Relaxed surfaces of Bi17Se2 (R-3m)

Miller indices refer to the conventional cell with roughly a = 4.4 Å, c = 114.8 Å. A slab's termination, or an adsorbate's site, needn't be the most stable one. Unless it was free, the lattice is the bulk crystal's, which may come from another functional.

A (10-14) slab (51 Bi and 6 Se atoms), relaxed in r2SCAN+rVV10 with the first 21 atoms held:
57
Lattice="4.4287 0 0 0 38.4728 0 0 0 25.5862" pbc="T T F"
Bi 0 34.445 10.753
Bi 2.214 3.518 11.031
Bi 0 11.907 11.196
Bi 2.214 20.295 11.361
Bi 0 28.686 11.526
Se 2.214 36.752 11.734
Bi 0 5.351 12.075
Bi 2.214 13.725 12.242
Bi 0 22.111 12.408
Bi 2.214 30.515 12.57
Bi 0 0 12.793
Bi 2.214 7.958 13.016
Bi 0 16.362 13.179
Bi 2.214 24.748 13.344
Bi 0 33.122 13.511
Se 2.214 1.721 13.852
Bi 0 9.787 14.06
Bi 2.214 18.177 14.225
Bi 0 26.566 14.39
Bi 2.214 34.955 14.555
Bi 0 4.028 14.833
Bi 2.214 10.686 7.402
Bi 0 2.321 7.523
Bi 0 19.061 7.544
Bi 2.214 27.508 7.724
Bi 2.214 4.318 8.08
Bi 0 12.592 8.204
Bi 2.214 20.961 8.362
Se 0 35.954 8.388
Bi 0 29.407 8.573
Bi 2.214 37.691 9.133
Bi 0 7 9.376
Bi 2.214 15.375 9.515
Bi 0 23.775 9.677
Se 0 1.14 10.041
Bi 2.214 9.002 9.969
Bi 2.214 32.422 10.008
Bi 0 17.37 10.106
Bi 2.214 25.775 10.26
Bi 2.214 12.697 15.326
Bi 0 21.103 15.48
Se 0 37.333 15.545
Bi 2.214 6.051 15.578
Bi 2.214 29.471 15.617
Bi 0 14.698 15.909
Bi 2.214 23.098 16.071
Bi 0 31.473 16.21
Bi 2.214 0.781 16.453
Bi 0 9.066 17.014
Se 0 2.519 17.198
Bi 2.214 17.512 17.224
Bi 0 25.881 17.382
Bi 2.214 34.155 17.506
Bi 2.214 10.964 17.862
Bi 0 19.412 18.043
Bi 0 36.152 18.063
Bi 2.214 27.787 18.184

A (0001) slab (17 Bi and 2 Se atoms), relaxed in r2SCAN+rVV10 with the first 13 atoms held:
19
Lattice="4.4287 0 0 -2.2144 3.8354 0 0 0 50.1025" pbc="T T F"
Bi 0 0 13.031
Bi 0 2.557 15.52
Bi 2.214 1.278 17.183
Bi 0 0 19.665
Bi 0 2.557 21.339
Bi 2.214 1.278 23.797
Bi 0 0 25.475
Se 0 2.557 27.631
Bi 2.214 1.278 29.196
Se 0 0 30.761
Bi 0 2.557 32.917
Bi 2.214 1.278 34.595
Bi 0 0 37.054
Bi 0 0 7.165
Bi 0 2.557 8.815
Bi 2.214 1.278 11.383
Bi 0 2.557 38.715
Bi 2.214 1.278 41.301
Bi 0 0 42.958

A (1 0 -1 22) slab (68 Bi and 8 Se atoms), relaxed in r2SCAN+rVV10 with the first 27 atoms held:
76
Lattice="4.4287 0 0 0 47.3823 0 0 0 26.4438" pbc="T T F"
Bi 2.214 46.269 11.125
Bi 0 0.982 11.168
Bi 2.214 41.419 11.525
Bi 0 43.514 11.568
Bi 2.214 36.56 11.931
Bi 0 38.657 11.973
Bi 2.214 31.698 12.341
Bi 0 33.804 12.376
Bi 2.214 26.851 12.738
Se 0 20.321 12.79
Bi 0 28.96 12.771
Bi 2.214 22.339 12.89
Bi 0 15.717 13.008
Bi 2.214 17.826 13.041
Se 0 24.357 12.989
Bi 0 10.874 13.403
Bi 2.214 12.98 13.438
Bi 0 6.02 13.806
Bi 2.214 8.117 13.848
Bi 0 1.163 14.211
Bi 2.214 3.259 14.254
Bi 0 43.696 14.611
Bi 2.214 45.791 14.654
Bi 0 38.837 15.018
Bi 2.214 40.934 15.06
Bi 0 33.974 15.427
Bi 2.214 36.08 15.462
Bi 0 6.057 7.373
Bi 2.214 8.107 7.455
Bi 2.214 3.077 7.762
Bi 0 1.06 8.007
Bi 2.214 45.621 8.123
Bi 0 43.608 8.425
Bi 2.214 40.797 8.52
Bi 0 38.783 8.835
Bi 2.214 35.994 8.928
Bi 2.214 31.239 9.317
Bi 0 33.974 9.256
Bi 2.214 26.542 9.728
Bi 0 29.22 9.713
Bi 0 15.307 9.965
Se 2.214 18.124 9.955
Bi 0 19.947 10.069
Bi 2.214 13.28 10.221
Se 2.214 22.117 10.19
Bi 0 24.5 10.227
Bi 0 10.522 10.284
Bi 0 5.769 10.452
Bi 2.214 8.492 10.516
Bi 2.214 3.723 10.742
Bi 2.214 31.288 15.775
Bi 0 29.226 16.014
Bi 2.214 18.064 16.15
Bi 0 20.104 16.075
Bi 0 15.426 16.206
Se 2.214 26.738 16.186
Se 2.214 22.753 16.372
Bi 0 24.709 16.371
Bi 2.214 13.434 16.527
Bi 0 10.711 16.6
Bi 0 5.893 16.896
Bi 2.214 8.702 16.874
Bi 0 1.051 17.344
Bi 2.214 3.871 17.256
Bi 2.214 46.418 17.662
Bi 0 43.593 17.75
Bi 0 38.738 18.15
Bi 2.214 41.577 18.059
Bi 2.214 36.716 18.451
Bi 0 33.837 18.55
Se 0 28.967 18.829
Bi 2.214 31.793 18.768
Bi 2.214 27.046 18.884
Se 0 24.967 19.043
Bi 0 20.107 19.085
Bi 2.214 22.2 19.072

A (1 0 -1 25) slab (68 Bi and 8 Se atoms), relaxed in r2SCAN+rVV10 with the first 27 atoms held:
76
Lattice="4.4287 0 0 -2.2144 49.7549 0 0 0 26.1803" pbc="T T F"
Bi 2.214 15.695 10.994
Bi 0 41.612 10.957
Bi 0 13.588 11.092
Bi 2.214 38.883 11.576
Bi 2.214 10.883 11.691
Bi 0 36.788 11.664
Bi 0 8.778 11.787
Bi 2.214 34.064 12.278
Bi 2.214 6.055 12.401
Bi 0 31.96 12.374
Bi 0 3.959 12.49
Bi 2.214 29.255 12.974
Bi 2.214 1.231 13.109
Bi 0 27.148 13.072
Bi 2.214 48.891 13.196
Se 2.214 20.633 13.528
Bi 0 22.653 13.502
Se 2.214 24.674 13.477
Bi 0 46.17 13.809
Bi 0 18.159 13.933
Bi 2.214 44.076 13.896
Bi 2.214 16.052 14.031
Bi 0 41.347 14.515
Bi 0 13.346 14.631
Bi 2.214 39.252 14.603
Bi 2.214 11.242 14.726
Bi 0 36.528 15.218
Bi 0 45.796 7.425
Bi 2.214 43.743 7.461
Se 2.214 19.913 7.677
Bi 0 17.872 7.957
Bi 0 40.795 8.028
Bi 0 13.011 8.151
Se 2.214 15.901 8.175
Bi 2.214 38.798 8.431
Bi 2.214 10.966 8.575
Bi 0 36.007 8.709
Bi 0 7.999 8.823
Bi 2.214 5.993 9.208
Bi 2.214 34.01 9.194
Bi 0 31.245 9.377
Bi 0 3.21 9.463
Bi 2.214 29.256 9.794
Bi 2.214 1.231 9.906
Bi 0 26.581 9.92
Bi 2.214 48.317 10.066
Bi 2.214 20.304 10.327
Se 0 22.205 10.503
Bi 2.214 24.649 10.525
Bi 0 46.319 10.465
Se 0 18.224 10.631
Bi 2.214 43.633 10.551
Bi 0 8.564 15.136
Bi 2.214 6.568 15.516
Bi 2.214 34.488 15.608
Bi 0 3.939 15.699
Bi 0 31.687 15.711
Se 0 27.058 15.986
Bi 2.214 1.964 16.144
Bi 2.214 29.649 16.054
Bi 2.214 25.166 16.245
Bi 2.214 20.74 16.301
Se 0 23.157 16.35
Bi 2.214 48.986 16.386
Bi 0 46.998 16.786
Bi 0 18.723 16.914
Bi 2.214 44.179 16.983
Bi 2.214 15.981 17.092
Bi 0 42.184 17.461
Bi 0 13.972 17.59
Bi 2.214 39.364 17.745
Bi 2.214 11.121 17.861
Bi 0 9.095 18.141
Bi 0 37.364 18.142
Bi 0 32.335 18.721
Bi 2.214 34.387 18.691

A (1 0 -1 16) slab (68 Bi and 8 Se atoms), relaxed in r2SCAN+rVV10 with the first 28 atoms held:
76
Lattice="4.4287 0 0 0 43.2715 0 0 0 28.0291" pbc="T T F"
Bi 0 18.181 11.538
Bi 2.214 20.972 11.491
Bi 0 23.052 11.826
Bi 2.214 25.823 11.791
Bi 0 27.905 12.124
Se 2.214 30.41 12.232
Bi 0 32.393 12.618
Se 2.214 34.376 13.005
Bi 0 36.881 13.113
Bi 2.214 38.964 13.446
Bi 0 41.735 13.41
Bi 2.214 0.543 13.746
Bi 0 3.334 13.699
Bi 2.214 5.404 14.04
Bi 0 8.201 13.99
Bi 2.214 10.269 14.331
Bi 0 13.059 14.286
Bi 2.214 15.126 14.627
Bi 0 17.924 14.577
Bi 2.214 19.994 14.918
Bi 0 22.785 14.871
Bi 2.214 24.865 15.206
Bi 0 27.636 15.171
Bi 2.214 29.718 15.504
Se 0 32.223 15.611
Bi 2.214 34.206 15.998
Se 0 36.189 16.385
Bi 2.214 38.694 16.492
Bi 0 3.611 7.495
Bi 2.214 5.642 7.646
Bi 0 8.699 7.681
Bi 2.214 10.722 7.927
Bi 0 13.743 7.933
Bi 2.214 15.785 8.318
Bi 0 18.695 8.422
Bi 2.214 20.744 8.459
Bi 0 23.715 8.739
Bi 2.214 25.777 8.769
Se 0 28.616 9.31
Bi 2.214 30.486 9.499
Se 0 32.548 9.824
Bi 0 36.979 10.065
Bi 2.214 34.895 10.247
Bi 0 41.671 10.307
Bi 2.214 39.635 10.453
Bi 0 3.16 10.557
Bi 2.214 1.075 10.706
Bi 2.214 5.981 10.748
Bi 0 8.088 10.718
Bi 0 13.092 10.903
Bi 2.214 10.987 11.005
Bi 2.214 16.065 11.368
Bi 0 40.807 16.636
Bi 0 2.594 17.043
Bi 2.214 0.488 17.132
Bi 2.214 5.516 17.322
Bi 0 7.623 17.294
Bi 0 12.576 17.345
Bi 2.214 10.494 17.483
Bi 0 17.365 17.641
Bi 2.214 15.333 17.731
Bi 0 22.167 17.942
Bi 2.214 20.13 17.991
Bi 0 26.935 18.196
Bi 2.214 24.891 18.271
Bi 0 31.688 18.376
Bi 2.214 29.607 18.546
Se 2.214 34.071 18.794
Bi 0 36.125 19.106
Se 2.214 38.019 19.294
Bi 0 40.933 19.671
Bi 0 2.861 20.106
Bi 2.214 42.987 20.071
Bi 2.214 4.89 20.352
Bi 0 7.981 20.384
Bi 2.214 10.014 20.539

A (01-18) slab (51 Bi and 6 Se atoms), relaxed in r2SCAN+rVV10 with the first 19 atoms held:
57
Lattice="4.4287 0 0 0 39.4792 0 0 0 25.1493" pbc="T T F"
Se 2.214 34.325 10.934
Bi 0 30.29 11.176
Bi 2.214 25.967 11.34
Bi 0 21.633 11.501
Bi 2.214 17.294 11.661
Bi 0 12.964 11.823
Bi 2.214 8.622 11.982
Bi 0 4.277 12.141
Bi 2.214 39.43 12.304
Bi 0 35.505 12.575
Bi 2.214 31.579 12.845
Bi 0 27.253 13.009
Bi 2.214 22.908 13.167
Bi 0 18.567 13.326
Bi 2.214 14.236 13.488
Bi 0 9.897 13.648
Bi 2.214 5.563 13.809
Bi 0 1.24 13.973
Se 2.214 36.685 14.215
Bi 2.214 30.734 7.117
Bi 0 26.581 7.37
Se 0 34.819 7.528
Bi 2.214 22.35 7.574
Bi 0 18.072 7.765
Bi 2.214 13.771 7.942
Bi 0 9.468 8.12
Bi 2.214 5.133 8.345
Bi 0 0.51 8.71
Bi 0 32.165 8.663
Bi 2.214 36.106 8.848
Bi 2.214 28.077 8.85
Bi 0 23.842 9.053
Bi 2.214 19.565 9.244
Bi 0 15.26 9.419
Bi 2.214 10.949 9.596
Bi 0 6.625 9.785
Bi 2.214 2.153 10.055
Se 0 37.713 10.366
Se 0 33.296 14.783
Bi 2.214 29.377 15.094
Bi 0 24.906 15.364
Bi 2.214 20.582 15.553
Bi 0 16.27 15.73
Bi 2.214 11.965 15.906
Bi 0 7.689 16.096
Bi 2.214 3.453 16.299
Bi 2.214 34.903 16.301
Bi 0 31.02 16.44
Bi 0 38.844 16.486
Bi 2.214 26.397 16.804
Bi 0 22.063 17.029
Bi 2.214 17.76 17.207
Bi 0 13.458 17.384
Bi 2.214 9.181 17.575
Se 0 36.19 17.621
Bi 0 4.949 17.78
Bi 2.214 0.797 18.033

A (1 0 -1 16) slab (68 Bi and 8 Se atoms), relaxed in r2SCAN+rVV10 with the first 28 atoms held:
76
Lattice="4.4287 0 0 0 43.2715 0 0 0 28.0258" pbc="T T F"
Bi 0 24.192 11.538
Bi 2.214 26.989 11.488
Bi 0 29.059 11.828
Bi 2.214 31.85 11.782
Bi 0 33.93 12.117
Bi 2.214 36.701 12.081
Bi 0 38.784 12.415
Se 2.214 41.288 12.522
Bi 0 0 12.909
Se 2.214 1.983 13.296
Bi 0 4.488 13.403
Bi 2.214 6.571 13.737
Bi 0 9.342 13.701
Bi 2.214 11.421 14.036
Bi 0 14.213 13.99
Bi 2.214 16.282 14.33
Bi 0 19.08 14.28
Bi 2.214 21.148 14.622
Bi 0 23.937 14.576
Bi 2.214 26.005 14.918
Bi 0 28.802 14.868
Bi 2.214 30.872 15.208
Bi 0 33.664 15.162
Bi 2.214 35.743 15.497
Bi 0 38.514 15.461
Bi 2.214 40.597 15.795
Se 0 43.101 15.902
Bi 2.214 1.813 16.289
Bi 0 9.702 7.492
Bi 2.214 11.731 7.651
Bi 0 14.76 7.68
Bi 2.214 16.781 7.933
Bi 0 19.772 7.928
Bi 2.214 21.813 8.302
Bi 0 24.69 8.418
Bi 2.214 26.735 8.446
Bi 0 29.625 8.727
Bi 2.214 31.669 8.736
Bi 0 34.609 9.033
Bi 2.214 36.67 9.058
Se 0 39.496 9.598
Bi 2.214 41.363 9.788
Se 0 0.155 10.115
Bi 0 4.571 10.333
Bi 2.214 2.493 10.53
Bi 0 9.29 10.56
Bi 2.214 7.203 10.724
Bi 0 14.158 10.722
Bi 2.214 12.049 10.756
Bi 0 19.131 10.905
Bi 2.214 17.026 11.013
Bi 2.214 22.078 11.36
Se 0 3.838 16.552
Bi 2.214 6.584 16.983
Bi 0 8.693 17.019
Bi 2.214 11.548 17.312
Bi 0 13.654 17.298
Bi 0 18.601 17.345
Bi 2.214 16.521 17.483
Bi 0 23.398 17.649
Bi 2.214 21.366 17.726
Bi 2.214 26.188 17.994
Bi 0 28.224 17.951
Bi 0 33.04 18.239
Bi 2.214 31.003 18.274
Bi 0 37.816 18.49
Bi 2.214 35.775 18.561
Bi 0 42.586 18.676
Bi 2.214 40.511 18.838
Se 2.214 1.761 19.094
Bi 0 3.786 19.285
Se 2.214 5.733 19.608
Bi 0 8.787 20.089
Bi 2.214 10.83 20.323
Bi 0 13.987 20.382
Bi 2.214 16.023 20.539

A (1 0 -1 19) slab (68 Bi and 8 Se atoms), relaxed in r2SCAN+rVV10 with the first 38 atoms held:
76
Lattice="4.4287 0 0 -2.2144 45.2111 0 0 0 24.8327" pbc="T T F"
Bi 2.214 3.566 10.465
Bi 0 43.918 10.529
Bi 0 5.668 10.642
Se 2.214 8.173 10.561
Bi 0 39.048 10.599
Bi 0 0.805 10.708
Bi 0 29.309 10.74
Bi 0 34.175 10.672
Bi 0 10.18 10.799
Bi 0 24.433 10.814
Bi 2.214 41.137 10.784
Bi 0 19.555 10.89
Bi 2.214 31.396 10.926
Bi 2.214 36.262 10.858
Se 2.214 12.187 11.036
Bi 0 14.692 10.956
Bi 2.214 26.523 10.999
Bi 2.214 16.794 11.133
Bi 2.214 21.653 11.069
Bi 0 5.627 13.7
Bi 0 0.767 13.763
Se 0 10.234 13.796
Bi 2.214 41.109 13.834
Bi 2.214 2.866 13.942
Bi 2.214 7.728 13.876
Bi 2.214 36.235 13.907
Bi 2.214 12.241 14.034
Bi 2.214 26.494 14.049
Bi 2.214 31.369 13.975
Bi 0 43.198 14.019
Bi 2.214 21.615 14.125
Bi 0 38.323 14.093
Bi 2.214 16.753 14.191
Bi 0 28.583 14.234
Bi 0 33.457 14.161
Se 0 14.247 14.271
Bi 0 23.714 14.304
Bi 0 18.855 14.368
Bi 2.214 3.322 7.456
Bi 0 43.532 7.501
Bi 0 1.261 7.593
Bi 0 33.758 7.63
Bi 0 38.628 7.563
Bi 0 28.904 7.701
Bi 2.214 36.595 7.728
Bi 2.214 41.493 7.66
Se 0 6.164 7.784
Bi 2.214 8.046 7.835
Bi 0 19.305 7.844
Bi 0 24.078 7.778
Bi 2.214 31.727 7.796
Bi 0 14.58 7.915
Bi 2.214 26.872 7.873
Se 0 10.127 8.004
Bi 2.214 22.044 7.958
Bi 2.214 17.269 8.072
Bi 2.214 12.515 8.252
Bi 0 9.905 16.581
Bi 0 5.151 16.76
Se 2.214 12.293 16.828
Bi 0 0.377 16.875
Bi 2.214 7.841 16.917
Bi 2.214 3.116 16.989
Bi 0 14.374 16.997
Se 2.214 16.256 17.049
Bi 2.214 35.905 17.036
Bi 2.214 40.759 16.959
Bi 2.214 31.036 17.105
Bi 0 38.728 17.132
Bi 0 43.554 17.055
Bi 2.214 21.16 17.24
Bi 2.214 26.139 17.173
Bi 0 33.874 17.202
Bi 0 24.1 17.331
Bi 0 29.004 17.27
Bi 0 19.098 17.376

A (1 0 -1 16) slab (68 Bi and 8 Se atoms), relaxed in r2SCAN+rVV10 with the first 29 atoms held:
76
Lattice="4.4287 0 0 0 43.2715 0 0 0 27.8719" pbc="T T F"
Bi 0 7.217 11.537
Bi 0 12.082 11.828
Bi 2.214 14.872 11.783
Bi 0 16.94 12.124
Bi 2.214 19.737 12.074
Bi 0 21.807 12.415
Bi 2.214 24.598 12.368
Bi 0 26.678 12.704
Bi 2.214 29.449 12.668
Bi 0 31.531 13.001
Se 2.214 34.036 13.109
Bi 0 36.019 13.495
Se 2.214 38.003 13.882
Bi 0 40.507 13.99
Bi 0 2.089 14.287
Bi 2.214 42.59 14.323
Bi 2.214 4.169 14.623
Bi 0 6.96 14.576
Bi 2.214 9.03 14.917
Bi 0 11.827 14.867
Bi 2.214 13.895 15.208
Bi 0 16.685 15.163
Bi 2.214 18.753 15.504
Bi 0 21.55 15.454
Bi 0 26.411 15.748
Bi 2.214 23.62 15.795
Bi 0 31.262 16.048
Bi 2.214 28.491 16.083
Bi 2.214 33.344 16.381
Bi 2.214 38.392 7.633
Bi 0 36.361 7.848
Bi 0 41.296 7.783
Bi 2.214 0.044 7.924
Bi 0 2.931 7.951
Bi 2.214 4.97 8.313
Bi 0 7.775 8.424
Bi 2.214 9.802 8.57
Bi 0 12.614 8.708
Bi 2.214 14.653 8.728
Bi 0 17.487 9.023
Bi 2.214 19.526 9.016
Bi 0 22.377 9.323
Bi 2.214 24.42 9.319
Bi 0 27.328 9.625
Bi 2.214 29.388 9.645
Se 0 32.172 10.147
Bi 2.214 34.003 10.346
Se 0 36.11 10.647
Bi 2.214 38.571 10.72
Bi 0 40.677 10.829
Bi 0 2.285 10.93
Bi 2.214 0.179 11.016
Bi 2.214 5.116 11.371
Bi 2.214 9.998 11.634
Se 0 36.112 16.785
Bi 2.214 38.121 17.017
Se 0 40.152 17.187
Bi 0 1.645 17.346
Bi 2.214 42.808 17.435
Bi 0 6.45 17.645
Bi 2.214 4.41 17.711
Bi 2.214 9.246 18.007
Bi 0 11.278 17.959
Bi 2.214 14.086 18.279
Bi 0 16.123 18.25
Bi 0 20.971 18.541
Bi 2.214 18.933 18.57
Bi 0 25.809 18.82
Bi 2.214 23.767 18.853
Bi 2.214 28.569 19.141
Bi 0 30.619 19.07
Bi 2.214 33.358 19.412
Bi 0 35.462 19.444
Se 2.214 37.966 19.758
Bi 0 40.076 19.928
Se 2.214 41.948 20.125

A (1 0 -1 22) slab (68 Bi and 8 Se atoms), relaxed in r2SCAN+rVV10 with the first 30 atoms held:
76
Lattice="4.4287 0 0 0 47.3823 0 0 0 26.4426" pbc="T T F"
Bi 2.214 22.9 11.123
Bi 0 24.997 11.165
Bi 2.214 18.038 11.533
Bi 0 20.144 11.568
Bi 2.214 13.191 11.93
Se 0 6.66 11.981
Bi 0 15.3 11.963
Bi 2.214 8.679 12.081
Bi 0 2.057 12.2
Bi 2.214 4.166 12.233
Se 0 10.697 12.181
Bi 0 44.596 12.595
Bi 2.214 46.702 12.63
Bi 0 39.743 12.998
Bi 2.214 41.84 13.039
Bi 0 34.885 13.403
Bi 2.214 36.981 13.446
Bi 0 30.035 13.803
Bi 2.214 32.131 13.846
Bi 0 25.177 14.21
Bi 2.214 27.274 14.252
Bi 0 20.314 14.619
Bi 2.214 22.42 14.654
Bi 0 15.468 15.017
Bi 2.214 17.577 15.05
Se 2.214 8.937 15.068
Bi 0 10.955 15.168
Bi 2.214 4.334 15.286
Bi 0 6.443 15.319
Se 2.214 12.973 15.268
Bi 0 30.087 7.372
Bi 2.214 32.137 7.453
Bi 2.214 27.122 7.757
Bi 0 25.105 8.008
Bi 2.214 22.317 8.125
Bi 0 20.303 8.442
Bi 2.214 17.57 8.512
Bi 2.214 12.868 8.903
Bi 0 15.557 8.878
Bi 0 1.619 9.235
Bi 0 6.358 9.272
Se 2.214 8.43 9.295
Se 2.214 4.466 9.367
Bi 0 10.835 9.378
Bi 0 43.978 9.589
Bi 2.214 46.937 9.553
Bi 0 39.166 9.929
Bi 2.214 41.96 9.859
Bi 0 34.489 10.245
Bi 2.214 37.166 10.254
Bi 0 29.78 10.453
Bi 2.214 32.471 10.518
Bi 2.214 27.736 10.738
Bi 0 1.533 15.793
Bi 0 44.182 15.917
Bi 2.214 46.858 15.995
Bi 0 39.527 16.193
Bi 2.214 42.168 16.197
Bi 2.214 37.528 16.524
Bi 0 34.778 16.591
Bi 0 29.924 16.896
Bi 2.214 32.768 16.866
Bi 2.214 27.9 17.247
Bi 0 25.034 17.338
Bi 2.214 23.011 17.649
Bi 0 20.071 17.752
Bi 2.214 8.805 17.87
Se 0 15.171 17.899
Se 0 11.207 17.953
Bi 2.214 13.286 17.981
Bi 2.214 18.024 18.033
Bi 0 6.771 18.346
Bi 2.214 4.061 18.374
Bi 0 2.042 18.765
Bi 0 44.433 18.972
Bi 2.214 46.49 19.055

A (1 0 -1 22) slab (68 Bi and 8 Se atoms), relaxed in r2SCAN+rVV10 with the first 30 atoms held:
76
Lattice="4.4287 0 0 0 47.3823 0 0 0 26.4493" pbc="T T F"
Bi 2.214 36.251 11.133
Bi 0 38.357 11.168
Bi 2.214 31.405 11.53
Se 0 24.874 11.581
Bi 0 33.514 11.563
Bi 2.214 26.892 11.681
Bi 0 20.271 11.8
Bi 2.214 22.38 11.833
Se 0 28.91 11.781
Bi 0 15.427 12.195
Bi 2.214 17.533 12.23
Bi 0 10.574 12.598
Bi 2.214 12.671 12.639
Bi 0 5.717 13.003
Bi 2.214 7.812 13.046
Bi 0 0.867 13.403
Bi 2.214 2.962 13.446
Bi 0 43.39 13.81
Bi 2.214 45.487 13.852
Bi 0 38.528 14.219
Bi 2.214 40.634 14.254
Bi 0 33.681 14.617
Bi 2.214 35.79 14.65
Se 2.214 27.151 14.668
Bi 0 29.169 14.768
Bi 2.214 22.547 14.886
Bi 0 24.656 14.919
Se 2.214 31.187 14.868
Bi 2.214 17.704 15.282
Bi 0 19.81 15.317
Bi 0 43.486 7.377
Bi 2.214 45.538 7.466
Bi 2.214 40.544 7.77
Bi 0 38.523 8.03
Bi 2.214 35.779 8.118
Bi 2.214 31.078 8.504
Bi 0 33.767 8.482
Bi 0 19.826 8.818
Bi 0 24.564 8.87
Se 2.214 26.644 8.898
Se 2.214 22.681 8.955
Bi 0 29.045 8.979
Bi 2.214 17.777 9.107
Bi 0 14.833 9.207
Bi 0 9.929 9.582
Bi 2.214 12.802 9.552
Bi 0 5.15 9.932
Bi 2.214 7.917 9.857
Bi 0 0.485 10.246
Bi 2.214 3.15 10.249
Bi 0 43.167 10.455
Bi 2.214 45.851 10.53
Bi 2.214 41.122 10.745
Bi 0 14.939 15.704
Bi 0 10.21 15.919
Bi 2.214 12.894 15.994
Bi 0 5.528 16.201
Bi 2.214 8.194 16.203
Bi 2.214 3.529 16.517
Bi 0 0.761 16.592
Bi 0 43.259 16.897
Bi 2.214 46.132 16.867
Bi 2.214 41.228 17.242
Bi 0 38.284 17.342
Bi 2.214 27.016 17.47
Se 0 33.38 17.494
Se 0 29.417 17.552
Bi 2.214 31.497 17.579
Bi 2.214 36.235 17.631
Bi 0 24.983 17.945
Bi 2.214 22.294 17.967
Bi 0 20.281 18.331
Bi 2.214 17.538 18.419
Bi 0 15.516 18.68
Bi 0 10.523 18.983
Bi 2.214 12.575 19.072

A (10-11) slab (51 Bi and 6 Se atoms), relaxed in r2SCAN+rVV10 with the first 21 atoms held:
57
Lattice="4.4287 0 0 -2.2144 38.1528 0 0 0 26.5987" pbc="T T F"
Bi 0 22.04 11.286
Bi 0 16.242 11.48
Bi 0 9.612 11.702
Bi 0 3.805 11.897
Se 2.214 36.675 12.074
Bi 2.214 30.385 12.285
Bi 2.214 24.57 12.48
Bi 2.214 17.944 12.702
Bi 2.214 12.135 12.897
Bi 2.214 5.524 13.118
Bi 2.214 0.129 13.299
Bi 0 32.886 13.48
Bi 0 26.275 13.702
Bi 0 20.465 13.897
Bi 0 13.84 14.119
Bi 0 8.024 14.314
Se 0 1.735 14.525
Bi 2.214 34.605 14.702
Bi 2.214 28.798 14.896
Bi 2.214 22.168 15.119
Bi 2.214 16.37 15.313
Bi 2.214 27.709 7.193
Bi 2.214 15.381 7.588
Bi 0 29.447 8.245
Bi 2.214 3.06 8.311
Bi 0 17.184 8.555
Bi 0 23.762 8.646
Se 0 36.141 8.631
Bi 0 4.986 9.102
Bi 0 11.409 9.07
Bi 2.214 25.663 9.54
Bi 2.214 32.179 9.646
Bi 2.214 37.783 9.581
Bi 2.214 13.319 9.956
Bi 2.214 20.138 10.319
Bi 0 34.086 10.544
Se 2.214 1.516 10.622
Bi 2.214 7.69 10.773
Bi 0 28.522 11.216
Bi 2.214 9.888 15.383
Bi 0 30.72 15.826
Se 0 36.894 15.977
Bi 2.214 4.324 16.054
Bi 0 18.272 16.28
Bi 0 25.091 16.643
Bi 0 0.627 17.017
Bi 0 6.231 16.953
Bi 0 12.747 17.058
Bi 2.214 27.001 17.529
Bi 2.214 33.424 17.497
Se 2.214 2.269 17.968
Bi 2.214 14.648 17.953
Bi 2.214 21.226 18.043
Bi 0 35.349 18.288
Bi 2.214 8.963 18.353
Bi 0 23.029 19.011
Bi 0 10.701 19.406

A (10-11) slab (85 Bi and 10 Se atoms), relaxed in r2SCAN+rVV10 with the first 21 atoms held:
95
Lattice="4.4287 0 0 -2.2144 38.1528 0 0 0 34.2651" pbc="T T F"
Bi 2.214 22.168 15.119
Bi 2.214 16.37 15.313
Bi 2.214 9.74 15.535
Bi 2.214 3.933 15.73
Se 0 36.803 15.907
Bi 0 30.514 16.118
Bi 0 24.698 16.313
Bi 0 18.073 16.535
Bi 0 12.264 16.73
Bi 0 5.653 16.952
Bi 0 0.257 17.133
Bi 2.214 33.014 17.313
Bi 2.214 26.403 17.535
Bi 2.214 20.594 17.73
Bi 2.214 13.968 17.952
Bi 2.214 8.153 18.147
Se 2.214 1.864 18.358
Bi 0 34.734 18.535
Bi 0 28.927 18.73
Bi 0 22.297 18.952
Bi 0 16.499 19.146
Bi 2.214 27.202 7.064
Bi 2.214 14.935 7.532
Bi 0 29.047 7.958
Bi 2.214 2.806 8.359
Bi 0 16.779 8.42
Bi 0 23.523 8.469
Se 0 35.945 8.785
Bi 0 4.795 9.047
Bi 0 11.245 8.985
Bi 2.214 32.042 9.442
Bi 2.214 25.306 9.528
Bi 2.214 37.529 9.731
Bi 2.214 19.83 9.801
Bi 2.214 13.052 10.025
Bi 2.214 7.598 10.441
Se 2.214 1.365 10.65
Bi 0 33.775 10.649
Bi 0 21.591 10.926
Bi 0 28.203 10.897
Bi 0 16 11.383
Bi 0 9.382 11.501
Bi 0 3.701 11.86
Bi 2.214 30.09 11.854
Bi 2.214 17.927 12.28
Se 2.214 36.486 12.278
Bi 2.214 24.182 12.586
Bi 2.214 5.571 12.864
Bi 2.214 11.886 13.047
Bi 2.214 0.063 13.499
Bi 0 26.049 13.475
Bi 0 32.478 13.591
Bi 0 13.747 13.923
Bi 0 20.34 14.084
Se 0 1.702 14.548
Bi 0 7.931 14.515
Bi 2.214 34.323 14.499
Bi 2.214 28.676 15.061
Bi 0 9.991 19.204
Bi 2.214 30.736 19.75
Se 2.214 36.965 19.717
Bi 0 4.344 19.766
Bi 2.214 18.327 20.181
Bi 2.214 24.92 20.342
Bi 2.214 6.189 20.674
Bi 2.214 0.451 20.766
Bi 2.214 12.617 20.79
Bi 0 26.781 21.218
Bi 0 33.096 21.401
Bi 0 14.485 21.679
Se 0 2.18 21.987
Bi 0 20.74 21.985
Bi 0 8.577 22.411
Bi 2.214 34.966 22.405
Bi 2.214 29.285 22.764
Bi 2.214 22.666 22.882
Bi 2.214 17.076 23.34
Bi 2.214 10.464 23.369
Bi 2.214 4.892 23.616
Se 0 37.302 23.615
Bi 0 31.069 23.825
Bi 0 25.615 24.24
Bi 0 1.137 24.534
Bi 0 18.836 24.464
Bi 0 13.36 24.737
Bi 0 6.625 24.823
Bi 2.214 33.872 25.218
Bi 2.214 27.422 25.28
Se 2.214 2.721 25.48
Bi 2.214 15.144 25.796
Bi 2.214 21.888 25.845
Bi 0 35.861 25.907
Bi 2.214 9.62 26.307
Bi 0 23.732 26.733
Bi 0 11.465 27.201
